Relaxed crystal structures

Y3Si5 (P-62c), relaxed in r2SCAN:
{"group": "P-62c", "cell": {"a": 6.716, "c": 8.23}, "sites": [["Y", "6g", 0.3317, 0, 0], ["Si", "2b", 0, 0, 0.25], ["Si", "2c", "1/3", "2/3", 0.25], ["Si", "6h", 0.3714, 0.3301, 0.25]]}
